Relaxed structures from a DFT study of SiMe3Cl adsorbed on hydroxylated bixbyite Y2O3(111), with 3.1 bridging OH per nm²

They can include metastable forms and reference structures, such as a clean host or a free molecule. Learned potentials proposed many of the starting structures, and made any amorphous part.

A slab (C3ClH21O78SiY48), relaxed in r2SCAN+rVV10 with the first 49 atoms held:
152
Lattice="14.9658 0 0 -7.4829 12.9608 0 0 0 32" pbc="T T F"
H -1.825 3.313 5.002
H 5.525 9.718 5.001
H -3.696 12.884 5
H 0.259 6.599 5.153
H -1.896 9.438 5.152
H 1.629 9.884 5.155
O -1.912 3.443 5.949
O 5.454 9.578 5.948
O -3.539 12.895 5.947
O 0.044 6.606 6.089
O -1.782 9.615 6.089
O 1.737 9.692 6.09
O 3.625 6.319 6.573
O -3.821 6.657 6.573
O 0.195 12.936 6.573
O 10.947 0.073 6.771
O 9.253 3.142 6.771
O 2.075 3.438 6.77
O 5.58 3.372 6.772
O 7.615 6.438 6.772
O 9.425 9.44 6.77
Y -1.958 5.545 7.085
Y 3.656 8.487 7.086
Y -1.699 11.879 7.085
Y 3.739 2.058 7.239
Y 7.326 2.067 7.162
Y 11.31 2.204 7.24
Y 9.509 5.306 7.162
Y 5.612 5.577 7.162
Y 7.397 8.688 7.24
Y 1.765 5.472 7.426
Y -0.001 8.637 7.362
Y -3.624 8.691 7.426
Y 1.857 11.748 7.427
Y 0.221 2.395 7.503
Y -5.519 11.567 7.505
Y 5.295 11.95 7.504
O 1.839 0.818 7.775
O 13.335 1.179 7.775
O 7.274 10.954 7.776
O 5.481 0.798 8.087
O 11.531 4.343 8.086
O -0.264 4.528 8.118
O 5.435 7.81 8.087
O 3.69 10.464 8.118
O -3.429 10.92 8.118
O -1.657 7.545 8.301
O 1.773 7.75 8.301
O -0.12 10.617 8.302
O 7.574 2.311 9.308
O 5.706 5.242 9.307
O 9.172 5.395 9.307
O 11.025 1.925 9.477
O 3.642 2.443 9.476
O 7.779 8.581 9.478
O 2.045 5.155 9.644
O -4.041 8.607 9.642
O 1.991 12.147 9.646
O 0.229 2.15 9.735
O -5.737 11.685 9.734
O 5.505 12.081 9.734
Y 2.102 0.946 10.111
Y 13.094 1.342 10.108
Y 7.252 10.663 10.111
Y 5.618 1.34 10.189
Y 10.99 4.187 10.186
Y 5.837 7.42 10.189
Y 0.007 4.327 10.33
Y -3.74 10.791 10.323
Y 3.733 10.799 10.326
Y 7.483 4.316 10.36
Y 9.13 1.212 10.489
Y 3.974 4.441 10.483
Y 1.874 7.29 10.539
Y 9.343 7.294 10.485
Y -2.106 7.682 10.531
Y 0.224 10.931 10.539
O -0.225 6.489 10.912
O 1.975 9.518 10.914
O -1.753 9.908 10.911
O 4.026 0.023 11.008
O 12.931 3.47 11.006
O 5.491 9.458 11.01
O 7.187 0.058 11.192
O 11.309 6.184 11.184
O 3.945 6.699 11.186
O 5.788 3.227 11.392
O 9.274 3.39 11.395
O 7.39 6.331 11.394
O 1.642 1.107 12.349
O 7.621 10.98 12.349
O 13.18 0.867 12.35
O 0.267 4.13 12.547
O -4.052 10.663 12.527
O 3.773 11.13 12.536
O 9.536 0.829 12.59
O 3.44 4.278 12.578
O 9.479 7.839 12.588
O -1.863 7.796 12.824
O 1.643 7.457 12.853
O 0.194 10.638 12.859
Y -1.759 3.15 13.203
Y -0.219 6.263 13.169
Y 2.176 9.648 13.153
Y 5.624 9.851 13.216
Y -1.979 10.005 13.153
Y -3.866 12.901 13.212
Y 7.483 12.958 13.282
Y 3.655 6.424 13.425
Y -3.743 6.584 13.41
Y 0.083 12.899 13.427
Y 9.354 3.048 13.544
Y 5.451 3.326 13.543
Y 7.644 6.571 13.545
Y 11.316 0.143 13.577
Y 1.958 3.085 13.575
Y 9.176 9.73 13.569
O 7.349 2.188 13.929
O -2.077 5.183 13.885
O 9.394 5.262 13.935
O 5.715 5.493 13.924
O 4.015 8.566 13.876
O -1.951 12.142 13.876
O 3.813 1.963 14.097
O 11.356 2.314 14.113
O 7.285 8.672 14.099
O -0.049 2.029 14.565
O 5.747 11.901 14.565
O -5.701 11.983 14.563
O 1.957 5.187 14.708
O -3.897 8.746 14.684
O 2.023 11.988 14.706
H -0.276 2.009 15.498
H 5.858 11.686 15.494
H -5.572 12.184 15.493
H 1.8 5.404 15.63
H -3.666 8.81 15.614
H 1.948 11.833 15.651
H 11.716 5.278 15.956
Cl -0.51 7.545 15.995
H -0.428 4.266 16.113
H -3.735 6.832 16.687
C -3.195 5.898 16.856
C -0.452 4.576 17.16
Si -1.42 6.151 17.316
H 0.572 4.676 17.526
H -0.943 3.788 17.739
H 11.261 5.368 17.666
C -1.227 6.936 18.991
H -1.764 7.884 19.047
H -0.178 7.126 19.225
H -1.632 6.275 19.762

A slab (C3ClH21O78SiY48), relaxed in r2SCAN+rVV10 with the first 49 atoms held:
152
Lattice="14.9658 0 0 -7.4829 12.9608 0 0 0 32" pbc="T T F"
H -1.825 3.313 5.002
H 5.525 9.718 5.001
H -3.696 12.884 5
H 0.259 6.599 5.153
H -1.896 9.438 5.152
H 1.629 9.884 5.155
O -1.912 3.443 5.949
O 5.454 9.578 5.948
O -3.539 12.895 5.947
O 0.044 6.606 6.089
O -1.782 9.615 6.089
O 1.737 9.692 6.09
O 3.625 6.319 6.573
O -3.821 6.657 6.573
O 0.195 12.936 6.573
O 10.947 0.073 6.771
O 9.253 3.142 6.771
O 2.075 3.438 6.77
O 5.58 3.372 6.772
O 7.615 6.438 6.772
O 9.425 9.44 6.77
Y -1.958 5.545 7.085
Y 3.656 8.487 7.086
Y -1.699 11.879 7.085
Y 3.739 2.058 7.239
Y 7.326 2.067 7.162
Y 11.31 2.204 7.24
Y 9.509 5.306 7.162
Y 5.612 5.577 7.162
Y 7.397 8.688 7.24
Y 1.765 5.472 7.426
Y -0.001 8.637 7.362
Y -3.624 8.691 7.426
Y 1.857 11.748 7.427
Y 0.221 2.395 7.503
Y -5.519 11.567 7.505
Y 5.295 11.95 7.504
O 1.839 0.818 7.775
O 13.335 1.179 7.775
O 7.274 10.954 7.776
O 5.481 0.798 8.087
O 11.531 4.343 8.086
O -0.264 4.528 8.118
O 5.435 7.81 8.087
O 3.69 10.464 8.118
O -3.429 10.92 8.118
O -1.657 7.545 8.301
O 1.773 7.75 8.301
O -0.12 10.617 8.302
O 7.57 2.316 9.306
O 5.698 5.241 9.309
O 9.17 5.392 9.306
O 11.028 1.927 9.476
O 3.639 2.444 9.479
O 7.777 8.581 9.476
O 2.043 5.157 9.645
O -4.04 8.608 9.643
O 1.994 12.151 9.642
O 0.23 2.148 9.735
O -5.733 11.682 9.737
O 5.506 12.081 9.734
Y 2.101 0.944 10.11
Y 13.095 1.342 10.111
Y 7.253 10.662 10.113
Y 5.615 1.345 10.186
Y 10.992 4.19 10.188
Y 5.835 7.42 10.189
Y 0.004 4.323 10.327
Y -3.737 10.784 10.331
Y 3.735 10.798 10.325
Y 7.48 4.318 10.36
Y 9.132 1.219 10.48
Y 3.969 4.443 10.49
Y 1.872 7.295 10.54
Y 9.342 7.293 10.48
Y -2.107 7.685 10.537
Y 0.228 10.938 10.529
O -0.228 6.486 10.915
O 1.977 9.518 10.911
O -1.745 9.905 10.909
O 4.028 0.019 11.009
O 12.931 3.47 11.01
O 5.492 9.458 11.01
O 7.186 0.07 11.18
O 11.312 6.188 11.181
O 3.94 6.702 11.192
O 5.785 3.228 11.397
O 9.272 3.391 11.391
O 7.383 6.329 11.391
O 13.188 0.864 12.351
O 1.648 1.103 12.352
O 7.624 10.979 12.352
O 0.272 4.125 12.537
O 3.775 11.131 12.531
O 9.538 0.832 12.58
O 3.435 4.283 12.589
O 9.467 7.838 12.572
O -4.027 10.653 12.552
O -1.853 7.805 12.85
O 0.206 10.674 12.821
O 1.632 7.467 12.86
Y -1.76 3.158 13.216
Y -0.217 6.248 13.154
Y 2.171 9.663 13.157
Y 5.624 9.853 13.215
Y -1.935 10.012 13.16
Y -3.868 12.9 13.206
Y -7.48 12.955 13.289
Y 3.647 6.433 13.428
Y -3.751 6.574 13.423
Y 0.092 12.912 13.403
Y 9.356 3.051 13.542
Y 5.448 3.329 13.547
Y 7.638 6.572 13.542
Y 11.322 0.145 13.567
Y 1.952 3.083 13.576
Y 9.18 9.713 13.577
O 7.349 2.19 13.937
O -2.072 5.194 13.875
O 9.381 5.258 13.921
O 5.704 5.496 13.93
O 4.008 8.573 13.878
O -1.941 12.161 13.902
O 3.811 1.962 14.106
O 11.354 2.311 14.1
O 7.277 8.671 14.097
O -0.046 2.029 14.565
O 5.746 11.9 14.564
O -5.693 11.98 14.565
O 1.894 5.208 14.707
O -4.009 8.626 14.729
O 2.028 11.977 14.685
H -0.283 2.038 15.496
H 5.861 11.689 15.494
H -5.548 12.172 15.495
H -3.713 8.63 15.641
H 1.961 11.809 15.628
H 1.794 5.351 15.652
Cl -0.694 9.265 15.895
H -2.807 11.823 15.965
H 0.016 12.534 16.65
H -3.725 10.558 16.831
C -2.945 11.316 16.929
Si -1.313 10.603 17.426
C -0.013 11.921 17.553
H 0.978 11.496 17.729
H -3.264 12.05 17.675
H -0.243 12.586 18.39
H -2.101 8.737 18.841
C -1.384 9.551 18.955
H -0.41 9.115 19.182
H -1.693 10.155 19.813

A slab (C3ClH21O78SiY48), relaxed in r2SCAN+rVV10 with the first 49 atoms held:
152
Lattice="14.9658 0 0 -7.4829 12.9608 0 0 0 32" pbc="T T F"
H -1.825 3.313 5.002
H 5.525 9.718 5.001
H -3.696 12.884 5
H 0.259 6.599 5.153
H -1.896 9.438 5.152
H 1.629 9.884 5.155
O -1.912 3.443 5.949
O 5.454 9.578 5.948
O -3.539 12.895 5.947
O 0.044 6.606 6.089
O -1.782 9.615 6.089
O 1.737 9.692 6.09
O 3.625 6.319 6.573
O -3.821 6.657 6.573
O 0.195 12.936 6.573
O 10.947 0.073 6.771
O 9.253 3.142 6.771
O 2.075 3.438 6.77
O 5.58 3.372 6.772
O 7.615 6.438 6.772
O 9.425 9.44 6.77
Y -1.958 5.545 7.085
Y 3.656 8.487 7.086
Y -1.699 11.879 7.085
Y 3.739 2.058 7.239
Y 7.326 2.067 7.162
Y 11.31 2.204 7.24
Y 9.509 5.306 7.162
Y 5.612 5.577 7.162
Y 7.397 8.688 7.24
Y 1.765 5.472 7.426
Y -0.001 8.637 7.362
Y -3.624 8.691 7.426
Y 1.857 11.748 7.427
Y 0.221 2.395 7.503
Y -5.519 11.567 7.505
Y 5.295 11.95 7.504
O 1.839 0.818 7.775
O 13.335 1.179 7.775
O 7.274 10.954 7.776
O 5.481 0.798 8.087
O 11.531 4.343 8.086
O -0.264 4.528 8.118
O 5.435 7.81 8.087
O 3.69 10.464 8.118
O -3.429 10.92 8.118
O -1.657 7.545 8.301
O 1.773 7.75 8.301
O -0.12 10.617 8.302
O 7.571 2.312 9.308
O 5.699 5.242 9.309
O 9.173 5.397 9.307
O 11.025 1.927 9.477
O 3.641 2.443 9.478
O 7.78 8.579 9.479
O 2.046 5.157 9.643
O -4.037 8.606 9.644
O 1.991 12.149 9.644
O 0.229 2.147 9.732
O -5.736 11.684 9.734
O 5.506 12.081 9.733
Y 2.102 0.945 10.112
Y 13.093 1.343 10.108
Y 7.252 10.662 10.114
Y 5.616 1.341 10.19
Y 10.993 4.19 10.187
Y 5.837 7.422 10.191
Y 0.007 4.321 10.321
Y -3.742 10.791 10.324
Y 3.736 10.801 10.326
Y 7.479 4.318 10.354
Y 9.13 1.213 10.487
Y 3.97 4.441 10.491
Y 1.876 7.293 10.536
Y 9.345 7.295 10.488
Y -2.103 7.684 10.536
Y 0.226 10.935 10.537
O -0.225 6.485 10.911
O 1.975 9.519 10.91
O -1.751 9.906 10.912
O 4.026 0.021 11.009
O 12.933 3.472 11.002
O 5.489 9.459 11.011
O 7.187 0.06 11.191
O 11.318 6.188 11.19
O 3.943 6.701 11.191
O 5.785 3.229 11.393
O 9.27 3.395 11.387
O 7.389 6.329 11.393
O 13.178 0.87 12.345
O 1.644 1.106 12.348
O 7.623 10.976 12.347
O 0.273 4.12 12.528
O -4.048 10.656 12.532
O 3.769 11.136 12.533
O 9.536 0.833 12.587
O 3.431 4.283 12.59
O 9.48 7.834 12.588
O 1.637 7.462 12.854
O -1.837 7.802 12.859
O 0.199 10.646 12.859
Y -0.206 6.236 13.149
Y 2.18 9.656 13.147
Y -1.973 10.016 13.148
Y -1.752 3.149 13.204
Y 5.627 9.852 13.225
Y -3.869 12.902 13.218
Y 7.481 12.957 13.285
Y 3.65 6.428 13.426
Y -3.737 6.579 13.424
Y 0.085 12.906 13.428
Y 9.347 3.054 13.53
Y 5.445 3.328 13.544
Y 7.643 6.569 13.545
Y 11.325 0.148 13.577
Y 1.945 3.077 13.581
Y 9.176 9.724 13.573
O 7.346 2.192 13.93
O -2.069 5.187 13.88
O 9.395 5.262 13.943
O 5.708 5.495 13.928
O 4.01 8.568 13.876
O -1.948 12.147 13.875
O 3.808 1.966 14.099
O 11.347 2.33 14.097
O 7.284 8.665 14.094
O -0.051 2.031 14.548
O 5.749 11.885 14.538
O -5.698 11.981 14.558
O 1.871 5.216 14.699
O -3.909 8.715 14.703
O 2.024 12.004 14.709
H -0.356 1.983 15.461
H 5.812 11.784 15.491
H -5.595 12.184 15.491
H 1.784 5.335 15.648
H -3.756 8.733 15.651
H 1.971 11.869 15.659
H 11.757 4.027 15.935
H 9.832 1.505 16.171
C 11.775 4.089 17.025
Cl 12.931 1.095 17.175
C 9.81 1.704 17.245
H -2.216 4.474 17.332
H 11.012 4.808 17.338
H 8.98 2.386 17.449
H 9.609 0.763 17.763
Si 11.424 2.444 17.79
C 11.553 2.493 19.646
H 12.527 2.869 19.963
H 11.414 1.502 20.082
H 10.787 3.155 20.059

A slab (C3ClH21O78SiY48), relaxed in r2SCAN+rVV10 with the first 49 atoms held:
152
Lattice="14.9658 0 0 -7.4829 12.9608 0 0 0 32" pbc="T T F"
H -1.825 3.313 5.002
H 5.525 9.718 5.001
H -3.696 12.884 5
H 0.259 6.599 5.153
H -1.896 9.438 5.152
H 1.629 9.884 5.155
O -1.912 3.443 5.949
O 5.454 9.578 5.948
O -3.539 12.895 5.947
O 0.044 6.606 6.089
O -1.782 9.615 6.089
O 1.737 9.692 6.09
O 3.625 6.319 6.573
O -3.821 6.657 6.573
O 0.195 12.936 6.573
O 10.947 0.073 6.771
O 9.253 3.142 6.771
O 2.075 3.438 6.77
O 5.58 3.372 6.772
O 7.615 6.438 6.772
O 9.425 9.44 6.77
Y -1.958 5.545 7.085
Y 3.656 8.487 7.086
Y -1.699 11.879 7.085
Y 3.739 2.058 7.239
Y 7.326 2.067 7.162
Y 11.31 2.204 7.24
Y 9.509 5.306 7.162
Y 5.612 5.577 7.162
Y 7.397 8.688 7.24
Y 1.765 5.472 7.426
Y -0.001 8.637 7.362
Y -3.624 8.691 7.426
Y 1.857 11.748 7.427
Y 0.221 2.395 7.503
Y -5.519 11.567 7.505
Y 5.295 11.95 7.504
O 1.839 0.818 7.775
O 13.335 1.179 7.775
O 7.274 10.954 7.776
O 5.481 0.798 8.087
O 11.531 4.343 8.086
O -0.264 4.528 8.118
O 5.435 7.81 8.087
O 3.69 10.464 8.118
O -3.429 10.92 8.118
O -1.657 7.545 8.301
O 1.773 7.75 8.301
O -0.12 10.617 8.302
O 7.573 2.309 9.309
O 5.702 5.241 9.308
O 9.175 5.395 9.308
O 11.025 1.926 9.479
O 3.642 2.445 9.479
O 7.781 8.579 9.478
O 2.047 5.159 9.644
O -4.037 8.606 9.643
O 1.989 12.149 9.643
O 0.23 2.149 9.732
O -5.737 11.685 9.733
O 5.505 12.081 9.732
Y 2.102 0.946 10.112
Y 13.094 1.344 10.111
Y 7.253 10.663 10.109
Y 5.616 1.34 10.191
Y 10.993 4.188 10.189
Y 5.841 7.419 10.187
Y 0.006 4.321 10.324
Y -3.745 10.791 10.326
Y 3.732 10.802 10.32
Y 7.484 4.312 10.355
Y 9.131 1.212 10.493
Y 3.973 4.442 10.49
Y 1.878 7.295 10.537
Y 9.348 7.294 10.488
Y -2.103 7.685 10.536
Y 0.223 10.934 10.537
O -0.222 6.488 10.911
O 1.973 9.521 10.911
O -1.755 9.907 10.911
O 4.025 0.02 11.011
O 12.932 3.472 11.009
O 5.487 9.458 11
O 7.186 0.059 11.193
O 11.319 6.189 11.189
O 3.946 6.707 11.194
O 5.786 3.23 11.394
O 9.273 3.388 11.394
O 7.391 6.324 11.387
O 13.183 0.867 12.345
O 1.645 1.11 12.347
O 7.62 10.973 12.345
O 0.276 4.122 12.531
O -4.055 10.654 12.534
O 3.774 11.131 12.525
O 9.535 0.822 12.593
O 3.437 4.291 12.59
O 9.478 7.835 12.588
O 1.644 7.467 12.859
O -1.837 7.804 12.857
O 0.193 10.642 12.855
Y -0.205 6.24 13.148
Y -1.979 10.014 13.148
Y -1.759 3.155 13.217
Y 2.178 9.666 13.151
Y 5.628 9.863 13.199
Y -3.87 12.902 13.222
Y 7.482 12.956 13.281
Y 3.654 6.434 13.426
Y -3.736 6.576 13.427
Y 0.084 12.901 13.427
Y 9.358 3.044 13.545
Y 5.452 3.33 13.545
Y 7.65 6.558 13.532
Y 11.326 0.139 13.579
Y 1.953 3.081 13.573
Y 9.171 9.723 13.583
O 7.348 2.189 13.927
O -2.062 5.195 13.876
O 9.398 5.257 13.925
O 5.709 5.501 13.934
O 4.015 8.581 13.909
O -1.95 12.145 13.875
O 3.814 1.97 14.094
O 11.357 2.308 14.098
O 7.266 8.655 14.077
O 5.742 11.899 14.539
O -5.696 11.986 14.547
O -0.047 2.03 14.558
O 1.888 5.215 14.704
O -3.915 8.712 14.704
O 2.031 11.949 14.693
H -0.278 2.016 15.49
H 5.959 11.68 15.452
H -5.627 12.135 15.494
H 1.985 11.796 15.641
H 1.788 5.335 15.652
H -3.771 8.736 15.654
H 6.383 7.754 16.036
H 4.176 9.696 16.103
C 6.342 7.645 17.124
C 4.253 9.889 17.178
Cl 7.35 10.672 17.215
H 5.595 6.887 17.373
H 4.101 10.952 17.375
H 7.314 7.3 17.483
H 3.441 9.338 17.665
Si 5.882 9.285 17.84
C 5.936 9.327 19.699
H 5.203 8.629 20.113
H 6.921 9.037 20.068
H 5.71 10.323 20.082

A slab (C3ClH21O78SiY48), relaxed in r2SCAN+rVV10 with the first 49 atoms held:
152
Lattice="14.9658 0 0 -7.4829 12.9608 0 0 0 32" pbc="T T F"
H -1.825 3.313 5.002
H 5.525 9.718 5.001
H -3.696 12.884 5
H 0.259 6.599 5.153
H -1.896 9.438 5.152
H 1.629 9.884 5.155
O -1.912 3.443 5.949
O 5.454 9.578 5.948
O -3.539 12.895 5.947
O 0.044 6.606 6.089
O -1.782 9.615 6.089
O 1.737 9.692 6.09
O 3.625 6.319 6.573
O -3.821 6.657 6.573
O 0.195 12.936 6.573
O 10.947 0.073 6.771
O 9.253 3.142 6.771
O 2.075 3.438 6.77
O 5.58 3.372 6.772
O 7.615 6.438 6.772
O 9.425 9.44 6.77
Y -1.958 5.545 7.085
Y 3.656 8.487 7.086
Y -1.699 11.879 7.085
Y 3.739 2.058 7.239
Y 7.326 2.067 7.162
Y 11.31 2.204 7.24
Y 9.509 5.306 7.162
Y 5.612 5.577 7.162
Y 7.397 8.688 7.24
Y 1.765 5.472 7.426
Y -0.001 8.637 7.362
Y -3.624 8.691 7.426
Y 1.857 11.748 7.427
Y 0.221 2.395 7.503
Y -5.519 11.567 7.505
Y 5.295 11.95 7.504
O 1.839 0.818 7.775
O 13.335 1.179 7.775
O 7.274 10.954 7.776
O 5.481 0.798 8.087
O 11.531 4.343 8.086
O -0.264 4.528 8.118
O 5.435 7.81 8.087
O 3.69 10.464 8.118
O -3.429 10.92 8.118
O -1.657 7.545 8.301
O 1.773 7.75 8.301
O -0.12 10.617 8.302
O 7.565 2.322 9.298
O 5.7 5.242 9.304
O 9.166 5.39 9.299
O 11.034 1.925 9.471
O 3.635 2.443 9.477
O 7.772 8.584 9.479
O 2.056 5.166 9.648
O -4.043 8.61 9.641
O 2.002 12.149 9.641
O 0.233 2.16 9.739
O -5.741 11.676 9.744
O 5.491 12.07 9.744
Y 2.096 0.941 10.111
Y 13.098 1.345 10.114
Y 7.251 10.667 10.098
Y 5.61 1.342 10.186
Y 10.994 4.187 10.184
Y 5.85 7.412 10.184
Y 0.004 4.352 10.347
Y -3.725 10.777 10.345
Y 3.701 10.791 10.347
Y 7.486 4.309 10.351
Y 9.13 1.222 10.466
Y 3.979 4.434 10.472
Y 1.896 7.302 10.544
Y 9.353 7.287 10.474
Y -2.104 7.682 10.538
Y 0.208 10.956 10.515
O -0.191 6.525 10.947
O 1.94 9.524 10.933
O -1.742 9.904 10.923
O 4.02 0.016 11.011
O 12.934 3.472 11.012
O 5.478 9.449 11.028
O 7.186 0.095 11.158
O 11.299 6.176 11.164
O 3.988 6.693 11.229
O 5.78 3.232 11.392
O 9.272 3.389 11.381
O 7.389 6.316 11.38
O 13.177 0.842 12.347
O 1.63 1.095 12.346
O 7.572 10.978 12.366
O 9.553 0.83 12.549
O 0.276 4.15 12.544
O 3.436 4.275 12.58
O 9.465 7.822 12.571
O -4.032 10.63 12.56
O 3.739 11.025 12.61
O 1.779 7.453 12.825
O -1.917 7.786 12.78
O 0.209 10.734 12.763
Y -1.748 3.185 13.216
Y -0.207 6.343 13.234
Y 2.008 9.664 13.221
Y 5.689 9.918 13.171
Y -1.89 9.977 13.213
Y -3.857 12.873 13.217
Y -0.003 0.011 13.3
Y 3.624 6.299 13.416
Y -3.74 6.573 13.415
Y 0.077 12.938 13.404
Y 9.371 3.048 13.532
Y 5.458 3.307 13.545
Y 7.65 6.545 13.515
Y 11.299 0.141 13.569
Y 1.93 3.061 13.562
Y 9.206 9.694 13.579
O 7.356 2.212 13.909
O -2.05 5.214 13.869
O 9.384 5.244 13.907
O 5.691 5.496 13.946
O -1.936 12.148 13.858
O 7.242 8.647 14.013
O 3.813 1.958 14.073
O 11.366 2.302 14.088
O 4.041 8.616 14.391
O -0.047 2.03 14.564
O 5.744 11.898 14.567
O -5.71 11.963 14.561
O 1.874 5.158 14.661
O -4.006 8.627 14.73
O 1.948 12.088 14.672
Cl -0.003 8.654 15.15
H -0.277 2.064 15.496
H 5.84 11.71 15.505
H -5.575 12.145 15.495
H 1.807 5.342 15.6
H -3.72 8.656 15.646
H 1.836 11.855 15.597
Si 4.146 8.597 16.043
H 3.897 6.099 16.33
H 6.422 9.64 16.372
H 6.498 7.901 16.473
H 2.09 9.927 16.549
H 3.534 10.97 16.526
H 2.358 6.978 16.598
C 3.441 7.006 16.738
C 5.88 8.762 16.728
C 3.151 9.986 16.809
H 3.63 6.988 17.815
H 5.803 8.826 17.818
H 3.22 9.908 17.898

A slab (C3ClH21O78SiY48), relaxed in r2SCAN+rVV10 with the first 49 atoms held:
152
Lattice="14.9658 0 0 -7.4829 12.9608 0 0 0 32" pbc="T T F"
H -1.825 3.313 5.002
H 5.525 9.718 5.001
H -3.696 12.884 5
H 0.259 6.599 5.153
H -1.896 9.438 5.152
H 1.629 9.884 5.155
O -1.912 3.443 5.949
O 5.454 9.578 5.948
O -3.539 12.895 5.947
O 0.044 6.606 6.089
O -1.782 9.615 6.089
O 1.737 9.692 6.09
O 3.625 6.319 6.573
O -3.821 6.657 6.573
O 0.195 12.936 6.573
O 10.947 0.073 6.771
O 9.253 3.142 6.771
O 2.075 3.438 6.77
O 5.58 3.372 6.772
O 7.615 6.438 6.772
O 9.425 9.44 6.77
Y -1.958 5.545 7.085
Y 3.656 8.487 7.086
Y -1.699 11.879 7.085
Y 3.739 2.058 7.239
Y 7.326 2.067 7.162
Y 11.31 2.204 7.24
Y 9.509 5.306 7.162
Y 5.612 5.577 7.162
Y 7.397 8.688 7.24
Y 1.765 5.472 7.426
Y -0.001 8.637 7.362
Y -3.624 8.691 7.426
Y 1.857 11.748 7.427
Y 0.221 2.395 7.503
Y -5.519 11.567 7.505
Y 5.295 11.95 7.504
O 1.839 0.818 7.775
O 13.335 1.179 7.775
O 7.274 10.954 7.776
O 5.481 0.798 8.087
O 11.531 4.343 8.086
O -0.264 4.528 8.118
O 5.435 7.81 8.087
O 3.69 10.464 8.118
O -3.429 10.92 8.118
O -1.657 7.545 8.301
O 1.773 7.75 8.301
O -0.12 10.617 8.302
O 7.574 2.318 9.295
O 5.708 5.238 9.297
O 9.169 5.407 9.301
O 11.038 1.935 9.475
O 3.64 2.432 9.476
O 7.768 8.586 9.477
O 2.042 5.145 9.642
O 2.01 12.155 9.635
O 0.233 2.156 9.744
O -4.05 8.622 9.653
O 5.505 12.074 9.745
O -5.73 11.673 9.756
Y 2.102 0.944 10.12
Y 13.101 1.346 10.119
Y 7.257 10.662 10.114
Y 5.623 1.337 10.187
Y 10.997 4.199 10.189
Y 5.827 7.409 10.177
Y 7.484 4.305 10.337
Y -3.704 10.789 10.343
Y 3.706 10.796 10.329
Y 0.006 4.343 10.353
Y 9.138 1.226 10.467
Y 3.978 4.431 10.474
Y 1.885 7.274 10.527
Y 9.329 7.301 10.478
Y -2.121 7.692 10.538
Y 0.246 10.955 10.524
O -0.242 6.512 10.929
O 1.974 9.497 10.918
O -1.714 9.911 10.922
O 4.033 0.011 11.021
O 12.935 3.479 11.02
O 5.48 9.461 11.009
O 7.207 0.093 11.161
O 11.258 6.205 11.192
O 3.971 6.675 11.165
O 5.795 3.226 11.383
O 9.275 3.402 11.378
O 7.375 6.309 11.384
O 13.207 0.851 12.354
O 1.645 1.085 12.358
O 7.61 10.905 12.414
O 9.569 0.857 12.554
O 0.28 4.174 12.577
O 3.458 4.26 12.569
O 9.323 7.862 12.598
O -3.983 10.617 12.588
O 3.741 11.109 12.571
O 1.714 7.373 12.774
O -1.96 7.814 12.796
O 0.276 10.745 12.771
Y -1.735 3.187 13.225
Y -0.244 6.357 13.206
Y 2.098 9.543 13.201
Y 5.52 9.932 13.157
Y -1.787 10.01 13.201
Y -3.825 12.896 13.229
Y -7.471 12.955 13.305
Y 3.665 6.389 13.414
Y -3.756 6.587 13.426
Y 0.124 12.939 13.418
Y 9.376 3.035 13.526
Y 5.457 3.312 13.537
Y 7.664 6.478 13.506
Y 11.311 0.168 13.594
Y 1.964 3.098 13.588
Y 9.281 9.762 13.572
O 7.366 2.216 13.902
O -2.093 5.224 13.855
O 9.371 5.245 13.909
O 5.744 5.482 13.933
O 4.06 8.543 13.869
O -1.899 12.158 13.856
O 3.826 1.953 14.09
O 11.378 2.327 14.093
O 7.238 8.655 14.378
O -0.034 2.017 14.568
O 5.738 11.9 14.575
O -5.668 11.971 14.582
O 2.071 5.151 14.751
O -4.129 8.559 14.825
O 2.002 12.205 14.759
Cl 0.052 8.63 15.116
H 6.863 8.576 15.261
H -0.259 2.042 15.502
H 5.796 11.73 15.519
H -5.535 12.175 15.512
H 1.896 5.385 15.666
H 1.882 11.939 15.674
Si -3.959 8.594 16.452
H -3.339 11.007 16.547
H -2.152 6.912 16.603
H 11.234 6.129 16.738
H -1.91 9.983 16.661
H 8.767 9.635 16.885
C -3.154 7.012 17.031
H 8.679 7.87 16.989
C -2.951 10.078 16.979
C 9.298 8.74 17.231
H -3.052 6.987 18.12
H -2.951 10.195 18.067
H 9.356 8.807 18.321
